Relaxed structures from a DFT study of these cases:
- HfCl4 adsorbed on a full inhibitor layer of bis(dimethylamino)dimethylsilane (bound by SiMe2(NMe2)2 + H* → SiC4H12N* + C2H7N; 2.0 per nm²) on amorphous TiO2 with 4.1 OH per nm²
- the reaction O-H* + HfCl4 → O-HfCl3* + HCl at a full inhibitor layer of bis(dimethylamino)dimethylsilane (bound by SiMe2(NMe2)2 + H* → SiC4H12N* + C2H7N; 2.0 per nm²) on amorphous TiO2 with 4.1 OH per nm²
- the reaction O-[C4H12NSi]* + HfCl4 → O-HfCl3* + [C4H12NSi]Cl* at a full inhibitor layer of bis(dimethylamino)dimethylsilane (bound by SiMe2(NMe2)2 + H* → SiC4H12N* + C2H7N; 2.0 per nm²) on amorphous TiO2 with 4.1 OH per nm²
- HfCl4 adsorbed on a full inhibitor layer of bis(dimethylamino)dimethylsilane (bound by SiMe2(NMe2)2 + H* → SiC4H12N* + C2H7N; 2.0 per nm²), less one molecule per cell, on amorphous TiO2 with 4.1 OH per nm²
- the reaction O-H* + HfCl4 → O-HfCl3* + HCl at a full inhibitor layer of bis(dimethylamino)dimethylsilane (bound by SiMe2(NMe2)2 + H* → SiC4H12N* + C2H7N; 2.0 per nm²), less one molecule per cell, on amorphous TiO2 with 4.1 OH per nm²
- the reaction O-[C4H12NSi]* + HfCl4 → O-HfCl3* + [C4H12NSi]Cl* at a full inhibitor layer of bis(dimethylamino)dimethylsilane (bound by SiMe2(NMe2)2 + H* → SiC4H12N* + C2H7N; 2.0 per nm²), less one molecule per cell, on amorphous TiO2 with 4.1 OH per nm²

They can include metastable forms and reference structures, such as a clean host or a free molecule. Learned potentials proposed many of the starting structures, and made any amorphous part.

A slab (C12Cl4H39HfN3O75Si3Ti36), relaxed in r2SCAN+rVV10 with the first 47 atoms held:
173
Lattice="13 0 0 -6.5 11.2583 0 0 0 30" pbc="T T F"
O 7.145 3.862 6
O -3.152 5.491 6.403
O 4.19 3.112 6.476
O 3.922 0.177 6.751
Ti 8.773 4.061 6.781
O -2.293 8.465 6.923
O 9.6 2.466 7.042
Ti 5.65 3.967 7.07
Ti -2.344 6.75 7.475
Ti 3.905 1.723 7.724
O 5.365 5.664 7.66
Ti -2.189 10.043 7.885
O -0.652 6.258 7.987
Ti 9.406 1.253 8.396
O 8.118 4.448 8.43
O 4.618 8.38 8.356
O 4.009 11.092 8.418
O 5.609 2.754 8.466
O 7.615 0.843 8.588
O 2.293 1.978 8.579
O -0.467 9.516 8.633
O -3.709 9.711 8.83
Ti 5.281 6.845 9.042
O 4.681 0.531 9.054
O -3.212 6.684 9.059
O 7.301 7.459 9.077
O 1.489 4.777 9.332
O 6.505 10.214 9.357
Ti 4.756 9.804 9.48
Ti 6.247 1.338 9.596
Ti 8.244 5.801 9.605
Ti 0.101 5.889 9.558
Ti -5.105 9.102 9.731
O 9.809 2.031 9.945
O 3.756 6.204 9.909
Ti 1.299 1.832 10.098
Ti 0.307 9.35 10.187
O 2.165 9.78 10.227
O -0.526 1.768 10.281
O 6.402 5.481 10.282
O 0.693 7.411 10.531
Ti 2.87 4.807 10.566
O -1.097 5.112 10.661
O 4.293 3.589 10.766
O 5.373 8.192 10.752
O -0.17 11.157 10.923
O 1.778 0.325 10.963
O 6.774 2.565 11.074
Ti 10.983 1.422 11.2
O 8.909 5.032 11.152
O 1.801 3.091 11.33
O -1.379 8.975 11.258
O 4.389 10.729 11.256
Ti 5.808 4.257 11.444
O -4.417 8.782 11.437
Ti -2.446 4.948 11.837
Ti 2.684 10.117 11.946
O 8.794 0.716 12.14
O 1.959 5.511 12.107
O 10.673 3.05 12.178
Ti 1.492 7.3 12.313
Ti -2.842 8.581 12.298
O 4.695 5.597 12.374
Ti 5.069 7.527 12.371
O 3.12 8.13 12.376
O 0.945 9.331 12.411
O -2.455 6.768 12.495
Ti 2.173 0.084 12.721
Ti 7.447 1.789 12.662
Ti -0.734 10.351 12.656
O -2.687 10.584 12.74
O 6.805 7.017 12.935
O 11.907 1.184 13.12
Ti 1.877 3.416 13.2
O 6.331 3.871 13.313
O 6.329 0.656 13.498
O 2.231 1.664 13.527
O 5.46 9.009 13.486
O -5.581 10.388 13.65
O -2.136 4.789 13.799
O 0.447 6.869 13.847
Ti -1.477 3.001 13.899
H 0.133 5.95 13.876
O 0.261 3.624 13.956
O -3.787 8.209 14.005
Ti 7.318 8.387 13.957
O -1.12 9.093 13.957
O 3.491 10.543 14.035
Ti 5.464 10.849 14.025
O 8.314 2.484 14.187
O 3.222 4.059 14.247
Ti 4.774 4.953 14.192
Ti -2.959 6.471 14.387
O 4.383 6.68 14.688
O 8.503 5.598 14.874
H 7.072 0.321 15.009
Ti 7.467 4.151 15.024
O 1.434 8.842 15.279
O 10.729 2.457 15.416
Ti -0.367 8.271 15.429
O -1.82 7.017 15.597
O 6.796 8.017 15.641
Ti 2.749 9.985 15.61
O 12.37 -0.001 15.721
O 5.896 4.718 15.665
H 2.003 6.084 15.682
O 7.653 0.272 15.808
H 2.12 1.599 15.834
Ti 9.019 1.883 15.855
H -0.187 4.95 16.068
Ti 5.122 7.526 16.15
H -3.827 10.499 16.082
Cl 4.859 1.503 16.229
H 0.786 2.664 16.26
O 4.06 8.976 16.357
O 8.231 3.296 16.527
C 1.393 1.827 16.61
H -4.205 8.839 16.564
O 9.821 0.292 16.727
C 1.934 6.347 16.737
O -0.764 9.511 16.685
H 10.791 0.287 16.756
H 2.554 7.221 16.917
C -4.072 9.86 16.934
Si 0.324 0.393 17.077
C -0.226 5.376 17.071
N 0.528 6.659 17.083
H -1.269 5.533 17.334
H 2.311 5.508 17.332
H 7.849 6.61 17.303
H 1.949 2.147 17.495
Hf -0.379 11.247 17.501
H -3.215 9.863 17.611
N -5.257 10.335 17.625
O 5.2 6.678 17.722
H 0.233 4.654 17.757
H 9.067 5.419 17.76
H 4.602 3.773 17.928
H 11.654 1.856 18.169
C 8.293 6.093 18.152
H -1.99 7.912 18.328
H 7.073 8.49 18.415
C 12.182 0.941 18.45
Si 0.385 7.359 18.709
Cl 1.438 9.193 18.692
C 7.373 9.491 18.742
H 11.437 0.217 18.784
Cl 7.748 1.24 18.754
H 8.794 6.841 18.787
C 4.612 4.164 18.948
N 7.303 5.331 18.876
Si 5.632 5.718 18.998
C -1.384 7.578 19.17
H -0.183 1.181 19.308
H 3.58 4.335 19.267
H 6.546 9.924 19.303
H -4.775 9.377 19.426
Cl -1.795 11.099 19.395
H -1.776 6.623 19.529
H 5.027 3.382 19.589
H 8.663 3.892 19.564
H 2.376 6.269 19.693
C 7.898 4.571 19.957
C 1.322 6.359 19.956
H -1.483 8.309 19.973
H 0.903 5.355 20.051
H 7.154 3.954 20.464
C 5.285 6.7 20.552
H 4.255 7.059 20.605
H 5.941 7.572 20.605
H 8.373 5.222 20.71
H 1.261 6.84 20.934
H 5.47 6.095 21.443

A slab (C8Cl4H28HfN2O75Si2Ti36), relaxed in r2SCAN+rVV10 with the first 47 atoms held:
156
Lattice="13 0 0 -6.5 11.2583 0 0 0 27.5" pbc="T T F"
O 7.145 3.862 6
O -3.152 5.491 6.403
O 4.19 3.112 6.476
O 3.922 0.177 6.751
Ti 8.773 4.061 6.781
O -2.293 8.465 6.923
O 9.6 2.466 7.042
Ti 5.65 3.967 7.069
Ti -2.344 6.75 7.476
Ti 3.905 1.723 7.724
O 5.365 5.664 7.66
Ti -2.189 10.043 7.885
O -0.652 6.258 7.987
Ti 9.406 1.253 8.396
O 8.118 4.448 8.43
O 4.618 8.38 8.356
O 4.009 11.092 8.418
O 5.609 2.754 8.466
O 7.615 0.843 8.588
O 2.293 1.978 8.579
O -0.467 9.516 8.633
O -3.709 9.711 8.83
Ti 5.281 6.845 9.042
O 4.681 0.531 9.054
O -3.212 6.684 9.059
O 7.301 7.459 9.077
O 1.489 4.777 9.332
O 6.505 10.214 9.357
Ti 4.756 9.804 9.48
Ti 6.247 1.338 9.596
Ti 8.244 5.801 9.605
Ti 0.101 5.889 9.558
Ti -5.105 9.102 9.731
O 9.809 2.031 9.945
O 3.756 6.204 9.909
Ti 1.299 1.832 10.098
Ti 0.307 9.35 10.187
O 2.165 9.78 10.227
O -0.526 1.768 10.281
O 6.402 5.481 10.282
O 0.693 7.411 10.531
Ti 2.87 4.807 10.566
O -1.097 5.112 10.661
O 4.293 3.589 10.766
O 5.373 8.192 10.752
O -0.17 11.157 10.923
O 1.778 0.325 10.963
O 6.777 2.582 11.088
Ti 10.975 1.409 11.2
O 8.887 5.029 11.153
O 1.82 3.082 11.333
O -1.373 8.979 11.255
O 4.443 10.684 11.286
Ti 5.798 4.255 11.441
O -4.355 8.841 11.425
Ti -2.463 4.956 11.82
Ti 2.691 10.116 11.938
O 8.884 0.722 12.037
O 10.744 3.077 12.099
O 1.939 5.506 12.099
Ti 1.491 7.292 12.314
Ti 5.074 7.483 12.348
Ti -2.788 8.62 12.326
O 3.118 8.081 12.361
O 0.947 9.331 12.424
O 4.673 5.574 12.454
O -2.467 6.779 12.498
Ti 7.57 1.798 12.636
Ti 2.135 0.024 12.709
Ti -0.69 10.42 12.687
O -2.666 10.656 12.742
O 6.818 7.022 12.926
O 11.808 1.203 13.139
Ti 1.804 3.362 13.189
O 6.267 3.902 13.339
O 6.454 0.66 13.489
O 2.027 1.605 13.543
O -5.69 10.308 13.543
O 5.354 8.872 13.6
O -2.291 4.742 13.779
O 8.497 2.714 13.912
Ti -1.537 3.014 13.877
O 0.175 3.672 13.904
O 0.533 6.894 13.934
O -1.212 9.076 13.93
O 3.422 10.494 13.904
Ti 5.386 10.781 13.91
H 0.301 5.957 14.04
O -3.847 8.206 14.033
Ti 7.262 8.351 14.037
O 3.197 3.949 14.217
Ti 4.729 4.849 14.268
Ti -3.048 6.461 14.341
Ti 7.554 4.038 14.811
O 8.401 5.58 14.871
O 4.344 6.486 14.912
O 1.259 9.097 15.303
Ti -0.455 8.208 15.375
O 10.855 2.532 15.55
O -1.832 6.884 15.497
Ti 2.681 10.056 15.509
H -3.148 10.316 15.553
O 5.685 11.105 15.618
H 2.606 0.663 15.719
O 6.712 7.931 15.712
O 5.889 4.32 15.779
H 0.886 2.253 16.13
Ti 4.997 7.628 16.194
C -3.658 10.997 16.246
H 2.159 6.057 16.329
O 8.704 0.456 16.436
Cl 5.817 1.239 16.389
H 0.03 4.866 16.393
O 3.89 9.08 16.365
H 7.705 0.591 16.498
O 8.117 3.269 16.527
Ti 9.55 2.187 16.703
N -4.853 10.379 16.8
O -0.93 9.041 16.919
Si 0.201 0.016 16.978
H -3.971 8.48 17.02
H -2.941 11.238 17.038
C 0.585 1.829 17.09
C 1.834 6.632 17.202
N 0.374 6.8 17.167
H 2.33 7.595 17.191
H -1.318 5.523 17.33
C -0.236 5.463 17.271
H -0.283 2.387 17.447
Hf 6.215 3.352 17.612
C -4.507 9.227 17.617
H 1.408 1.989 17.792
O 4.928 6.924 17.818
H 7.611 8.747 18.034
H 2.153 6.091 18.098
H 0.146 4.939 18.155
Si -0.339 8.116 18.156
O 10.258 2.348 18.335
H 5.631 6.411 18.267
Cl 4 3.607 18.367
H -3.845 9.526 18.442
H 5.515 9.599 18.427
C 5.732 10.667 18.439
H 1.762 9.418 18.453
H 4.781 11.197 18.514
Cl 7.26 5.262 18.704
H -2.535 7.093 18.664
H 9.627 2.382 19.075
C 0.957 9.05 19.092
C -1.698 7.488 19.242
Cl 7.251 1.927 19.304
H 6.298 10.882 19.35
H 0.498 9.921 19.567
H -1.346 6.7 19.913
H -2.078 8.305 19.861
H 1.413 8.437 19.874

A slab (C8Cl4H28HfN2O75Si2Ti36), relaxed in r2SCAN+rVV10 with the first 47 atoms held:
156
Lattice="13 0 0 -6.5 11.2583 0 0 0 27.5" pbc="T T F"
O 7.145 3.862 6
O -3.152 5.491 6.403
O 4.19 3.112 6.476
O 3.922 0.177 6.751
Ti 8.773 4.061 6.781
O -2.293 8.465 6.923
O 9.6 2.466 7.042
Ti 5.65 3.967 7.069
Ti -2.344 6.75 7.476
Ti 3.905 1.723 7.724
O 5.365 5.664 7.66
Ti -2.189 10.043 7.885
O -0.652 6.258 7.987
Ti 9.406 1.253 8.396
O 8.118 4.448 8.43
O 4.618 8.38 8.356
O 4.009 11.092 8.418
O 5.609 2.754 8.466
O 7.615 0.843 8.588
O 2.293 1.978 8.579
O -0.467 9.516 8.633
O -3.709 9.711 8.83
Ti 5.281 6.845 9.042
O 4.681 0.531 9.054
O -3.212 6.684 9.059
O 7.301 7.459 9.077
O 1.489 4.777 9.332
O 6.505 10.214 9.357
Ti 4.756 9.804 9.48
Ti 6.247 1.338 9.596
Ti 8.244 5.801 9.605
Ti 0.101 5.889 9.558
Ti -5.105 9.102 9.731
O 9.809 2.031 9.945
O 3.756 6.204 9.909
Ti 1.299 1.832 10.098
Ti 0.307 9.35 10.187
O 2.165 9.78 10.227
O -0.526 1.768 10.281
O 6.402 5.481 10.282
O 0.693 7.411 10.531
Ti 2.87 4.807 10.566
O -1.097 5.112 10.661
O 4.293 3.589 10.766
O 5.373 8.192 10.752
O -0.17 11.157 10.923
O 1.778 0.325 10.963
O 6.773 2.599 11.09
Ti 10.986 1.408 11.197
O 8.898 5.046 11.16
O 1.807 3.083 11.338
O -1.367 8.98 11.301
O 4.408 10.709 11.259
O -4.417 8.726 11.414
Ti 5.786 4.282 11.454
Ti -2.45 4.943 11.83
Ti 2.69 10.095 11.952
O 8.824 0.702 12.117
O 10.691 3.047 12.146
O 1.941 5.51 12.091
Ti 1.491 7.295 12.317
Ti -2.865 8.568 12.292
O 4.648 5.59 12.423
Ti 5.077 7.511 12.364
O 3.128 8.105 12.372
O 0.956 9.327 12.424
O -2.418 6.765 12.501
Ti 7.49 1.78 12.623
Ti 2.164 0.088 12.731
Ti -0.739 10.352 12.689
O -2.711 10.551 12.754
O 6.799 6.978 12.959
O 11.901 1.192 13.106
Ti 1.84 3.406 13.206
O 6.279 0.727 13.404
O 6.298 3.976 13.355
O 5.449 8.946 13.521
O 2.175 1.66 13.574
O -5.595 10.341 13.577
O -2.21 4.75 13.782
Ti -1.494 2.987 13.884
O 0.225 3.65 13.947
O 0.49 6.863 13.88
H 0.234 5.931 13.97
O -3.786 8.184 14
Ti 7.306 8.353 13.992
O 3.516 10.516 13.974
Ti 5.455 10.822 13.976
O 8.378 2.606 14.08
O -1.048 9.201 14.085
O 3.163 4.096 14.254
Ti 4.713 4.967 14.261
Ti -2.947 6.451 14.376
O 4.353 6.634 14.813
Ti 7.46 4.171 14.894
O 8.503 5.583 14.939
H 7.014 0.401 15.014
O 1.487 8.84 15.314
O 10.699 2.453 15.41
O 7.864 0.332 15.49
O -1.762 6.933 15.53
Ti -0.293 8.207 15.451
Ti 2.716 10.065 15.57
H 2.893 0.148 15.727
O 6.793 7.985 15.668
O 5.881 11.193 15.651
Ti 8.996 1.858 15.785
O 5.912 4.643 15.811
H -3.235 9.675 15.812
Cl 5.066 1.823 15.912
H 1.702 2.055 16.011
Ti 5.08 7.649 16.202
H 2.203 5.911 16.323
H 0.015 4.854 16.408
O 4.058 9.117 16.37
C -3.542 10.548 16.396
O 7.953 3.152 16.499
H 0.174 2.59 16.726
O 9.734 0.373 16.823
C 1.018 1.908 16.847
Si 0.408 0.167 16.993
H 10.68 0.356 17.021
O -0.677 9.065 17
H 2.463 7.461 17.143
N -4.813 10.311 17.06
H -2.747 10.758 17.119
C 1.93 6.518 17.192
N 0.477 6.751 17.196
C -0.193 5.444 17.305
H -1.269 5.555 17.403
H -4.416 8.279 17.438
Hf 6.017 3.314 17.584
H 1.557 2.189 17.756
O 5.04 6.937 17.823
C -4.754 9.178 17.965
H 2.249 5.986 18.092
H 0.196 4.889 18.167
Si -0.128 8.093 18.223
H 5.706 6.362 18.255
H 7.27 8.955 18.394
H 2.036 9.296 18.508
H 5.238 10.304 18.513
C 5.846 11.212 18.511
Cl 3.936 3.826 18.558
H 11.686 0.81 18.677
H -2.37 7.187 18.743
Cl 7.241 5.066 18.764
H -4.052 9.373 18.787
Cl 6.743 1.516 18.931
C 1.243 8.915 19.155
C -1.513 7.544 19.316
H 6.508 11.168 19.38
H 0.838 9.767 19.706
H 1.705 8.232 19.873
H -1.847 8.382 19.931
H -1.196 6.745 19.991

A slab (C8Cl4H28HfN2O75Si2Ti36), relaxed in r2SCAN+rVV10 with the first 47 atoms held:
156
Lattice="13 0 0 -6.5 11.2583 0 0 0 27.5" pbc="T T F"
O 7.145 3.862 6
O -3.152 5.491 6.403
O 4.19 3.112 6.476
O 3.922 0.177 6.751
Ti 8.773 4.061 6.781
O -2.293 8.465 6.923
O 9.6 2.466 7.042
Ti 5.65 3.967 7.069
Ti -2.344 6.75 7.476
Ti 3.905 1.723 7.724
O 5.365 5.664 7.66
Ti -2.189 10.043 7.885
O -0.652 6.258 7.987
Ti 9.406 1.253 8.396
O 8.118 4.448 8.43
O 4.618 8.38 8.356
O 4.009 11.092 8.418
O 5.609 2.754 8.466
O 7.615 0.843 8.588
O 2.293 1.978 8.579
O -0.467 9.516 8.633
O -3.709 9.711 8.83
Ti 5.281 6.845 9.042
O 4.681 0.531 9.054
O -3.212 6.684 9.059
O 7.301 7.459 9.077
O 1.489 4.777 9.332
O 6.505 10.214 9.357
Ti 4.756 9.804 9.48
Ti 6.247 1.338 9.596
Ti 8.244 5.801 9.605
Ti 0.101 5.889 9.558
Ti -5.105 9.102 9.731
O 9.809 2.031 9.945
O 3.756 6.204 9.909
Ti 1.299 1.832 10.098
Ti 0.307 9.35 10.187
O 2.165 9.78 10.227
O -0.526 1.768 10.281
O 6.402 5.481 10.282
O 0.693 7.411 10.531
Ti 2.87 4.807 10.566
O -1.097 5.112 10.661
O 4.293 3.589 10.766
O 5.373 8.192 10.752
O -0.17 11.157 10.923
O 1.778 0.325 10.963
O 6.777 2.582 11.087
Ti 10.974 1.407 11.199
O 8.888 5.03 11.153
O 1.819 3.082 11.335
O -1.373 8.979 11.253
O 4.444 10.683 11.286
Ti 5.797 4.256 11.442
O -4.354 8.84 11.426
Ti -2.462 4.955 11.819
Ti 2.692 10.113 11.937
O 8.887 0.721 12.037
O 10.746 3.076 12.099
O 1.936 5.507 12.098
Ti 1.49 7.291 12.314
Ti 5.073 7.483 12.348
Ti -2.785 8.619 12.325
O 3.117 8.082 12.361
O 0.948 9.331 12.425
O 4.666 5.574 12.451
O -2.463 6.777 12.5
Ti 7.571 1.795 12.632
Ti 2.137 0.023 12.709
Ti -0.688 10.42 12.69
O -2.664 10.655 12.74
O 6.815 7.018 12.924
O 11.808 1.201 13.138
Ti 1.804 3.359 13.19
O 6.262 3.908 13.339
O 6.455 0.66 13.49
O 2.033 1.603 13.546
O -5.687 10.308 13.545
O 5.355 8.874 13.598
O -2.292 4.739 13.78
O 8.495 2.722 13.901
Ti -1.538 3.012 13.877
O 0.174 3.666 13.904
O 0.542 6.899 13.942
O -1.211 9.074 13.93
O 3.422 10.496 13.908
Ti 5.388 10.782 13.912
H 0.309 5.963 14.049
O -3.845 8.204 14.033
Ti 7.264 8.35 14.031
O 3.192 3.955 14.219
Ti 4.727 4.851 14.266
Ti -3.044 6.46 14.342
Ti 7.554 4.041 14.808
O 8.402 5.583 14.87
O 4.349 6.492 14.906
O 1.25 9.115 15.316
Ti -0.455 8.213 15.38
O 10.846 2.526 15.548
O -1.824 6.877 15.498
Ti 2.681 10.064 15.514
H -3.179 10.302 15.543
O 5.689 11.109 15.618
H 2.617 0.665 15.746
O 6.717 7.939 15.708
O 5.888 4.323 15.777
H 0.905 2.253 16.115
Ti 5 7.635 16.188
C -3.659 10.986 16.255
Cl 5.816 1.241 16.392
H 0.138 4.872 16.364
H 2.218 6.167 16.36
O 3.892 9.085 16.363
O 8.71 0.459 16.454
H 7.712 0.592 16.519
O 8.118 3.273 16.518
Ti 9.552 2.195 16.713
N -4.856 10.391 16.827
O -0.959 9.029 16.924
Si 0.199 0.031 16.982
H -4.015 8.471 17.035
H -2.921 11.198 17.036
C 0.588 1.844 17.077
C -0.18 5.448 17.24
C 1.844 6.693 17.245
N 0.381 6.808 17.172
H -1.266 5.466 17.262
H 2.307 7.672 17.291
H -0.282 2.41 17.413
Hf 6.216 3.357 17.608
C -4.524 9.232 17.637
H 1.402 2.009 17.788
O 4.93 6.93 17.811
H 0.191 4.926 18.129
H 2.157 6.125 18.128
H 7.589 8.772 18.069
Si -0.396 8.086 18.161
O 10.276 2.388 18.336
H 5.635 6.416 18.258
Cl 4.008 3.616 18.379
H 5.495 9.63 18.433
C 5.716 10.698 18.441
H -3.844 9.517 18.452
H 4.766 11.232 18.503
H -2.57 6.971 18.573
H 1.635 9.468 18.552
Cl 7.267 5.27 18.694
H 9.653 2.427 19.082
C -1.772 7.394 19.186
C 0.84 9.033 19.163
Cl 7.274 1.935 19.292
H 6.273 10.918 19.356
H 0.333 9.862 19.665
H -2.208 8.182 19.803
H -1.408 6.613 19.858
H 1.311 8.411 19.927

A slab (C8Cl3H27HfN2O75Si2Ti36), relaxed in r2SCAN+rVV10 with the first 47 atoms held:
154
Lattice="13 0 0 -6.5 11.2583 0 0 0 27.5" pbc="T T F"
O 7.145 3.862 6
O -3.152 5.491 6.403
O 4.19 3.112 6.476
O 3.922 0.177 6.751
Ti 8.773 4.061 6.781
O -2.293 8.465 6.923
O 9.6 2.466 7.042
Ti 5.65 3.967 7.069
Ti -2.344 6.75 7.476
Ti 3.905 1.723 7.724
O 5.365 5.664 7.66
Ti -2.189 10.043 7.885
O -0.652 6.258 7.987
Ti 9.406 1.253 8.396
O 8.118 4.448 8.43
O 4.618 8.38 8.356
O 4.009 11.092 8.418
O 5.609 2.754 8.466
O 7.615 0.843 8.588
O 2.293 1.978 8.579
O -0.467 9.516 8.633
O -3.709 9.711 8.83
Ti 5.281 6.845 9.042
O 4.681 0.531 9.054
O -3.212 6.684 9.059
O 7.301 7.459 9.077
O 1.489 4.777 9.332
O 6.505 10.214 9.357
Ti 4.756 9.804 9.48
Ti 6.247 1.338 9.596
Ti 8.244 5.801 9.605
Ti 0.101 5.889 9.558
Ti -5.105 9.102 9.731
O 9.809 2.031 9.945
O 3.756 6.204 9.909
Ti 1.299 1.832 10.098
Ti 0.307 9.35 10.187
O 2.165 9.78 10.227
O -0.526 1.768 10.281
O 6.402 5.481 10.282
O 0.693 7.411 10.531
Ti 2.87 4.807 10.566
O -1.097 5.112 10.661
O 4.293 3.589 10.766
O 5.373 8.192 10.752
O -0.17 11.157 10.923
O 1.778 0.325 10.963
O 6.778 2.557 11.13
Ti 10.985 1.428 11.196
O 8.888 5.043 11.162
O 1.814 3.085 11.332
O -1.378 8.984 11.278
O 4.394 10.736 11.263
Ti 5.815 4.234 11.428
O -4.382 8.774 11.425
Ti -2.46 4.963 11.827
Ti 2.659 10.154 11.955
O 10.674 3.066 12.143
O 1.94 5.508 12.102
O 8.783 0.753 12.18
O 4.653 5.575 12.334
Ti 1.498 7.301 12.308
Ti 5.05 7.505 12.349
O 3.112 8.117 12.321
Ti -2.821 8.601 12.322
O 0.94 9.345 12.431
O -2.445 6.776 12.509
Ti 2.155 0.082 12.726
Ti -0.716 10.41 12.678
O -2.685 10.621 12.741
Ti 7.474 1.847 12.776
O 6.775 6.942 12.978
O 11.911 1.225 13.09
Ti 1.836 3.41 13.195
O 6.28 3.888 13.353
O 6.303 0.722 13.504
O 5.468 8.95 13.453
O 2.106 1.658 13.571
O -5.601 10.343 13.589
O -2.238 4.754 13.783
Ti -1.476 3.018 13.861
O 0.225 3.706 13.935
O 0.529 6.892 13.915
O 3.512 10.444 13.881
Ti 5.449 10.812 13.88
H 0.272 5.959 14.003
O -3.822 8.182 14.032
Ti 7.277 8.327 13.996
O -1.154 9.123 13.978
Ti 4.659 5.024 14.144
O 8.327 2.589 14.307
O 3.177 4.029 14.258
Ti -2.988 6.454 14.379
O 4.191 6.734 14.587
Ti 7.33 4.239 14.988
O 8.506 5.551 14.995
O 1.392 8.985 15.298
O 10.817 2.453 15.43
Ti -0.366 8.242 15.385
O -1.767 6.926 15.509
Ti 2.844 9.932 15.512
O 5.805 4.999 15.629
H -3.207 10.357 15.578
O 5.719 11.092 15.599
O 6.717 7.916 15.656
H 2.632 0.734 15.791
Ti 9.155 2.054 16.01
H 0.938 2.287 16.125
Ti 5.036 7.381 16.12
O 8.918 0.33 16.274
C -3.642 11.058 16.303
H 2.051 5.868 16.36
O 4.052 8.897 16.375
O 7.749 3.296 16.613
H -0.196 4.929 16.605
O -0.792 9.137 16.923
N -4.833 10.493 16.92
Si 0.18 0.07 16.974
C 0.504 1.901 17.05
H -4.041 8.542 17.017
H 2.429 7.425 17.116
H -2.866 11.256 17.054
H -0.423 2.45 17.224
C 1.837 6.523 17.213
N 0.407 6.847 17.241
C -0.348 5.602 17.455
H -1.413 5.795 17.548
O 4.93 6.613 17.747
C -4.526 9.284 17.662
H 1.202 2.123 17.861
O 9.562 2.497 17.947
H 5.174 5.699 17.95
H 2.151 6.006 18.127
H 7.575 8.826 18.07
Si -0.125 8.284 18.166
H 2.098 9.443 18.219
H 4.628 11.173 18.312
H 0.008 5.091 18.358
C 5.64 10.767 18.409
H 10.101 1.95 18.526
H -3.837 9.504 18.489
H 5.525 9.685 18.471
Hf 7.892 3.577 18.623
Cl 5.535 3.496 18.818
Cl 8.503 5.804 18.781
C 1.314 9.175 18.928
H -2.304 7.468 18.997
C -1.393 7.862 19.444
H 0.957 10.099 19.391
H 6.066 11.119 19.352
H 1.78 8.57 19.71
H -1.658 8.762 20.004
H -1.017 7.126 20.159
Cl 8.35 2.511 20.688
